Relaxed structures from a DFT study of these cases:
- Ta in place of one Ru atom 0.2 Å below the Ru/Si-terminated CsCl-type RuSi(110) surface
- Ta in place of one Ru atom 2.2 Å below the Ru/Si-terminated CsCl-type RuSi(110) surface
- Ta in place of one Ru atom 4.2 Å below the Ru/Si-terminated CsCl-type RuSi(110) surface

They can include metastable forms, forms that only their symmetry keeps from distorting, and reference structures, such as a clean host or a free molecule. Many lattices were held, and may come from another functional. Learned potentials proposed many of the starting structures, and made any amorphous part.

A slab (35 Ru, 36 Si and 1 Ta atoms), relaxed in rev-vdW-DF2 with the first 24 atoms held:
72
Lattice="8.7915 0 0 -2.9305 8.2887 0 0 0 23.9" pbc="T T F"
Ru 4.396 0 5.5
Si 1.954 0.691 5.5
Ru -0.488 1.381 5.5
Si 5.861 2.072 5.5
Ru 3.419 2.763 5.5
Si 0.977 3.454 5.5
Ru -1.465 4.144 5.5
Si 4.884 4.835 5.5
Ru 2.442 5.526 5.5
Si 0 6.216 5.5
Ru -2.442 6.907 5.5
Si 3.907 7.598 5.5
Si 0 0 7.572
Ru 6.349 0.691 7.572
Si 3.907 1.381 7.572
Ru 1.465 2.072 7.572
Si -0.977 2.763 7.572
Ru 5.373 3.454 7.572
Si 2.93 4.144 7.572
Ru 0.488 4.835 7.572
Si -1.954 5.526 7.572
Ru 4.396 6.216 7.572
Si 1.954 6.907 7.572
Ru -0.489 7.598 7.572
Ru 4.403 0.002 9.636
Si 1.956 0.69 9.638
Ru 8.298 1.379 9.631
Si 5.861 2.072 9.643
Ru 3.424 2.765 9.631
Si 0.975 3.455 9.638
Ru 7.32 4.142 9.636
Si 4.882 4.834 9.643
Ru 2.441 5.526 9.635
Si 0 6.217 9.632
Ru -2.442 6.906 9.634
Si 3.909 7.599 9.643
Si -0.002 0.011 11.736
Ru 6.36 0.695 11.721
Si 3.904 1.394 11.742
Ru 1.465 2.072 11.666
Si 7.818 2.751 11.742
Ru 5.362 3.45 11.721
Si 2.933 4.134 11.737
Ru 0.479 4.831 11.694
Si -1.954 5.53 11.725
Ru 4.395 6.217 11.705
Si 1.954 6.903 11.726
Ru -0.478 7.602 11.693
Ru 7.312 4.146 13.746
Ru 2.426 5.526 13.733
Ru -2.426 6.907 13.732
Ru 1.479 8.286 13.746
Si 1.967 0.648 13.785
Ru -0.402 1.42 13.761
Si 5.86 2.073 13.833
Ru 3.333 2.724 13.761
Si 0.963 3.496 13.785
Si 4.863 4.817 13.814
Si 0 6.217 13.828
Si 3.929 7.616 13.813
Ru 4.397 6.218 15.739
Ru 6.389 0.681 15.757
Ru 5.333 3.464 15.758
Ru 0.478 4.805 15.766
Ru -0.478 7.627 15.766
Si 4.034 1.313 15.98
Ta 1.469 2.074 15.989
Si 7.69 2.829 15.977
Si -1.95 5.537 15.956
Si 1.95 6.896 15.956
Si 5.85 8.152 16.049
Si 2.942 4.288 16.052

A slab (35 Ru, 36 Si and 1 Ta atoms), relaxed in rev-vdW-DF2 with the first 24 atoms held:
72
Lattice="8.7915 0 0 -2.9305 8.2887 0 0 0 23.9" pbc="T T F"
Ru 4.396 0 5.5
Si 1.954 0.691 5.5
Ru -0.488 1.381 5.5
Si 5.861 2.072 5.5
Ru 3.419 2.763 5.5
Si 0.977 3.454 5.5
Ru -1.465 4.144 5.5
Si 4.884 4.835 5.5
Ru 2.442 5.526 5.5
Si 0 6.216 5.5
Ru -2.442 6.907 5.5
Si 3.907 7.598 5.5
Si 0 0 7.572
Ru 6.349 0.691 7.572
Si 3.907 1.381 7.572
Ru 1.465 2.072 7.572
Si -0.977 2.763 7.572
Ru 5.373 3.454 7.572
Si 2.93 4.144 7.572
Ru 0.488 4.835 7.572
Si -1.954 5.526 7.572
Ru 4.396 6.216 7.572
Si 1.954 6.907 7.572
Ru -0.489 7.598 7.572
Ru 4.396 0 9.643
Si 1.954 0.691 9.623
Ru -0.483 1.382 9.646
Si 5.863 2.075 9.644
Si 0.976 3.456 9.645
Ru -1.465 4.144 9.635
Si 4.885 4.833 9.645
Si -0.002 6.214 9.644
Ru 6.344 6.906 9.646
Si 3.906 7.597 9.623
Ru 3.431 2.767 9.651
Ru 2.43 5.521 9.65
Si 0 0 11.743
Ru 6.359 0.684 11.707
Si 3.914 1.385 11.714
Ru 1.485 2.071 11.711
Si -0.972 2.764 11.713
Ru 5.425 3.469 11.743
Si 2.93 4.144 11.729
Ru 0.436 4.818 11.743
Si 6.832 5.525 11.713
Ru 4.375 6.217 11.711
Si 1.947 6.904 11.714
Ru -0.498 7.604 11.707
Ru 4.395 -0.001 13.747
Ru -0.473 1.425 13.747
Ru 6.333 6.864 13.747
Si 5.834 1.955 13.793
Ru 3.47 2.771 13.757
Si 1.105 3.382 13.808
Si 4.755 4.905 13.808
Ru 2.39 5.516 13.757
Si 0.026 6.332 13.793
Si 1.956 0.69 13.854
Si 3.904 7.598 13.854
Ta 7.325 4.144 14.111
Ru 5.509 3.511 15.721
Ru 0.351 4.776 15.721
Ru 6.364 0.717 15.788
Ru 1.543 2.079 15.807
Ru 4.318 6.208 15.807
Ru -0.504 7.57 15.788
Si 0 0 15.94
Si 2.929 4.145 15.89
Si 3.934 1.303 16.016
Si 1.926 6.984 16.017
Si -0.84 2.518 16.305
Si 6.7 5.77 16.305

A slab (35 Ru, 36 Si and 1 Ta atoms), relaxed in rev-vdW-DF2 with the first 24 atoms held:
72
Lattice="8.7915 0 0 -2.9305 8.2887 0 0 0 23.9" pbc="T T F"
Ru 4.396 0 5.5
Si 1.954 0.691 5.5
Ru -0.488 1.381 5.5
Si 5.861 2.072 5.5
Ru 3.419 2.763 5.5
Si 0.977 3.454 5.5
Ru -1.465 4.144 5.5
Si 4.884 4.835 5.5
Ru 2.442 5.526 5.5
Si 0 6.216 5.5
Ru -2.442 6.907 5.5
Si 3.907 7.598 5.5
Si 0 0 7.572
Ru 6.349 0.691 7.572
Si 3.907 1.381 7.572
Ru 1.465 2.072 7.572
Si -0.977 2.763 7.572
Ru 5.373 3.454 7.572
Si 2.93 4.144 7.572
Ru 0.488 4.835 7.572
Si -1.954 5.526 7.572
Ru 4.396 6.216 7.572
Si 1.954 6.907 7.572
Ru -0.489 7.598 7.572
Si 1.947 0.711 9.617
Ru 8.29 1.386 9.633
Ru 3.426 2.775 9.633
Ru 7.319 4.133 9.633
Ru 2.455 5.522 9.633
Si 0.006 6.196 9.618
Ru -2.435 6.912 9.633
Si 3.907 7.598 9.65
Ru 1.458 8.284 9.633
Si 5.855 2.066 9.651
Si 0.977 3.454 9.667
Si 4.89 4.842 9.651
Si 8.721 0.023 11.744
Ru 6.355 0.697 11.721
Si 3.94 1.445 11.742
Ru 1.46 2.082 11.695
Ru 5.373 3.454 11.721
Ru 0.494 4.825 11.696
Si 6.806 5.463 11.742
Ru 4.39 6.211 11.721
Si 2.023 6.884 11.744
Si -0.963 2.769 11.755
Si 2.917 4.138 11.755
Ta -0.489 7.599 11.855
Ru 4.43 0.01 13.796
Ru -0.491 1.392 13.774
Ru 3.42 2.774 13.774
Ru 7.326 4.133 13.774
Ru 2.445 5.515 13.774
Ru 6.316 6.896 13.796
Si 5.866 2.069 13.894
Si 0.977 3.454 13.861
Si 4.879 4.84 13.894
Si 3.908 7.598 13.903
Si 1.942 0.726 13.991
Si 0.012 6.181 13.99
Ru 6.391 0.706 15.843
Ru 1.464 2.098 15.84
Ru 5.373 3.456 15.822
Ru 0.491 4.811 15.84
Ru 4.354 6.204 15.844
Ru -0.488 7.598 15.885
Si 3.924 1.373 15.998
Si -0.98 2.773 16.023
Si 2.934 4.136 16.023
Si 6.821 5.537 15.998
Si 1.947 6.932 16.006
Si 5.868 8.266 16.006
